Relaxed point defects in Fe5GeB2 (I4/mcm)

Each is one defect in a periodic cell, named by the atoms that it adds and removes. Nearby atoms may have rearranged, and its site needn't be the most stable one. Unless it was free, the lattice is the bulk crystal's, which may come from another functional.

One interstitial Ni atom (B20Fe50Ge10Ni, net moment 116.4 μB), relaxed in r2SCAN with the lattice free:
81
Lattice="8.4025 -2.8008 -5.3199 2.8008 8.4025 -5.3199 2.8008 8.4025 5.32" pbc="T T T"
Fe 6.582 7.477 -6.785
Fe 10.253 9.312 -6.785
Fe 9.388 0.964 -6.678
Fe 7.506 4.638 -6.723
Fe 9.348 6.514 -6.735
Fe 10.083 3.916 -6.484
B 5.015 7.809 -5.462
B 11.821 8.98 -5.462
Fe 5.631 5.598 -5.408
Fe 11.204 11.191 -5.408
B 9.078 -0.653 -5.332
B 7.761 0.653 -5.309
B 6.262 3.453 -5.329
B 7.736 6.277 -5.315
B 10.535 7.713 -5.346
Fe 8.418 8.394 -5.33
B 6.301 9.076 -5.346
B 9.099 10.511 -5.315
Fe 8.387 2.792 -5.241
B 9.003 4.991 -5.199
Fe 3.939 6.729 -4.177
Fe 4.645 3.763 -3.982
Fe 12.19 13.026 -3.982
Fe 7.488 -0.975 -3.9
Fe 9.346 0.92 -3.865
Fe 6.51 1.862 -3.913
Fe 7.411 4.686 -3.863
Fe 9.335 6.559 -3.875
Fe 6.538 7.464 -3.926
Fe 4.661 9.306 -3.938
Fe 10.298 9.325 -3.926
Fe 7.501 10.23 -3.875
Fe 9.424 12.102 -3.863
Fe 10.305 3.709 -3.801
Ge 5.617 -0.008 -2.682
Ge 8.359 2.797 -2.669
Ge 2.826 2.896 -2.677
Ni 2.816 5.594 -2.67
Ge 5.513 5.604 -2.664
Ge 2.806 8.291 -2.677
Ge 8.418 8.394 -2.659
Ge 5.612 11.137 -2.671
Ge 11.322 11.185 -2.664
Ge 8.476 13.991 -2.669
Fe 1.909 0.998 -1.478
Fe 9.345 4.665 -1.476
Fe 3.723 10.189 -1.478
Fe 7.49 12.123 -1.476
Fe 4.7 13.082 -1.539
Fe 6.534 14.91 -1.539
Fe 4.686 1.872 -1.415
Fe 6.529 3.748 -1.403
Fe 7.451 6.523 -1.441
Fe 4.647 7.423 -1.359
Fe 10.288 7.501 -1.428
Fe 6.547 9.287 -1.428
Fe 9.385 10.265 -1.441
Fe 3.952 4.47 -1.164
Fe 5.618 11.164 -0.1
B 7.773 4.933 -0.009
B 2.169 4.95 0.015
B 3.463 6.237 0.015
B 9.079 6.25 -0.032
B 6.274 7.734 0.011
Fe 8.418 8.394 -0.01
B 4.957 9.039 -0.012
B 7.757 10.538 -0.032
B 6.26 13.349 -0.036
B 4.974 14.643 -0.036
Fe 2.821 2.778 0.068
B 5.031 3.395 0.121
Fe 5.648 5.594 0.079
Fe 2.812 8.409 0.068
Fe 4.494 12.86 1.143
Fe 7.525 6.524 1.407
Fe 6.547 9.361 1.42
Fe 3.772 10.284 1.382
Fe 3.73 4.677 1.518
Fe 4.689 7.467 1.455
Ge 2.821 8.453 2.648
Fe 2.815 8.425 5.22
